Relaxed structures: Fd-3m MgAl2O4(100) on I41/a BaMoO4(001)

1 cell of MgAl2O4(100) on 1 of BaMoO4(001), with [011] along [100]; the film is strained by −2.0% and −2.0% in the plane and +2.2% along its normal. The learned potential PET-MAD placed the film on the substrate, for up to three pairs of terminations. DFT then relaxed up to 6 Å on each side of the interface, with the rest of the substrate held and the rest of the film rigid, and the same atoms of each slab alone.

The interface (18 Al, 6 Ba, 9 Mg, 6 Mo and 60 O atoms), relaxed in r2SCAN+rVV10:
99
Lattice="5.5882 0 0 0 5.5882 0 0 0 51.2" pbc="T T F"
O 4.354 2.029 6.806
O 1.219 3.564 6.805
Ba 2.793 5.587 7.742
Mo 5.584 2.792 7.797
O 0.779 1.482 8.735
O 4.805 4.098 8.744
O 3.495 1.492 9.907
O 2.093 4.094 9.907
Ba 5.588 0.001 10.886
Mo 2.795 2.794 10.889
O 1.496 2.102 11.88
O 4.093 3.486 11.88
O 4.093 0.692 13.051
O 1.496 4.896 13.051
Mo 2.794 0 14.044
Ba 0 2.794 14.044
O 2.102 1.299 15.036
O 3.486 4.29 15.036
O 4.896 1.299 16.207
O 0.692 4.29 16.207
Mo 0 0 17.2
Ba 2.794 2.794 17.2
O 1.299 0.692 18.192
O 4.29 4.896 18.192
O 4.29 2.102 19.364
O 1.299 3.486 19.364
Mo 5.577 2.817 20.336
Ba 2.76 0.024 20.456
O 4.903 4.145 21.281
O 0.643 1.528 21.354
O 2.275 3.999 22.732
O 3.296 1.591 22.924
Ba 5.493 0.018 23.458
Mo 2.775 2.887 24.005
O 4.307 3.624 24.675
O 1.573 1.607 24.907
O 1.351 4.025 25.125
Al 0.185 2.678 25.519
O 4.665 1.257 25.567
Mg 1.59 5.586 26.324
O 0.063 2.861 27.309
Al 4.34 1.354 27.372
O 3.197 2.796 27.413
O 0.076 5.531 27.634
O 3.098 5.54 27.581
Al 4.345 4.142 27.698
Mg 1.626 2.848 28.484
O 4.386 1.272 29.388
O 4.378 4.353 29.502
Al 0.202 0.042 29.553
Al 2.976 0.05 29.572
O 1.587 1.317 29.679
O 1.592 4.356 29.701
Mg 4.378 2.776 30.598
O 0.319 0.041 31.489
O 2.852 0.049 31.49
Al 1.585 1.442 31.625
Al 1.585 4.237 31.624
O 0.319 2.836 31.758
O 2.851 2.843 31.758
Mg 4.38 0.044 32.653
O 1.581 4.104 33.55
O 1.589 1.572 33.55
Al 0.188 2.837 33.684
Al 2.982 2.839 33.683
O 4.382 1.571 33.818
O 4.376 4.105 33.818
Mg 1.585 0.043 34.714
O 0.058 2.843 35.608
O 3.113 2.835 35.607
Al 4.379 1.443 35.742
Al 4.379 4.236 35.743
O 0.057 0.049 35.877
O 3.113 0.042 35.877
Mg 1.585 2.838 36.772
O 4.375 1.31 37.668
O 4.383 4.366 37.669
Al 0.188 0.044 37.801
Al 2.982 0.043 37.802
O 1.582 1.31 37.936
O 1.588 4.365 37.936
Mg 4.319 2.834 38.825
O 0.314 0.04 39.72
O 2.857 0.045 39.737
Al 1.575 1.447 39.853
O 0.301 2.91 39.927
Al 1.605 4.255 39.854
O 2.817 2.855 40.031
Mg 4.384 5.487 40.916
O 1.465 1.56 41.703
Al 0.11 2.883 41.738
O 4.466 1.517 42.006
O 1.52 4.088 41.998
Al 2.889 2.746 42.089
O 4.291 3.963 42.13
Mg 1.478 0.246 43.182
Al 4.325 1.083 43.75
O 2.769 1.749 43.822
O 0.05 0.34 44.397

The strained slab of Fd-3m MgAl2O4(100) alone (18 Al, 9 Mg and 36 O atoms), relaxed in r2SCAN+rVV10:
63
Lattice="5.5882 0 0 0 5.5882 0 0 0 33.6" pbc="T T F"
O 1.262 4.094 7.11
O 5.431 1.232 7.693
Al 0.5 2.789 7.739
Mg 1.367 5.528 8.31
Al 4.461 1.348 9.419
O 3.252 2.755 9.378
O 0.103 2.926 9.498
O 3.112 5.57 9.529
Al 4.327 4.16 9.773
O 0.061 5.515 9.807
Mg 1.722 2.848 10.583
O 4.357 1.278 11.48
Al 2.954 0.069 11.65
O 4.304 4.352 11.585
Al 0.175 0.038 11.657
O 1.575 1.323 11.771
O 1.581 4.362 11.791
Mg 4.373 2.781 12.686
O 0.309 0.046 13.579
O 2.843 0.053 13.58
Al 1.576 1.446 13.715
Al 1.576 4.241 13.714
O 0.31 2.841 13.848
O 2.842 2.847 13.848
Mg 4.37 0.049 14.743
O 1.579 1.577 15.64
O 1.572 4.108 15.639
Al 0.179 2.842 15.773
Al 2.973 2.843 15.773
O 4.373 1.576 15.908
O 4.367 4.109 15.908
Mg 1.576 0.048 16.804
O 0.049 2.847 17.698
O 3.103 2.84 17.697
Al 4.37 1.447 17.832
Al 4.37 4.24 17.833
O 3.104 0.046 17.967
O 0.048 0.053 17.966
Mg 1.576 2.843 18.861
O 4.366 1.314 19.758
O 4.373 4.371 19.759
Al 0.179 0.049 19.891
Al 2.973 0.047 19.892
O 1.573 1.315 20.026
O 1.578 4.37 20.026
Mg 4.31 2.839 20.915
O 0.304 0.044 21.81
O 2.848 0.049 21.827
Al 1.566 1.452 21.943
Al 1.596 4.259 21.944
O 0.292 2.915 22.017
O 2.808 2.859 22.121
Mg 4.375 5.491 23.006
O 1.456 1.564 23.792
Al 0.101 2.887 23.828
O 4.457 1.521 24.096
O 1.511 4.093 24.087
Al 2.88 2.75 24.179
O 4.282 3.967 24.22
Mg 1.469 0.251 25.272
Al 4.316 1.087 25.84
O 2.76 1.753 25.912
O 0.041 0.344 26.487
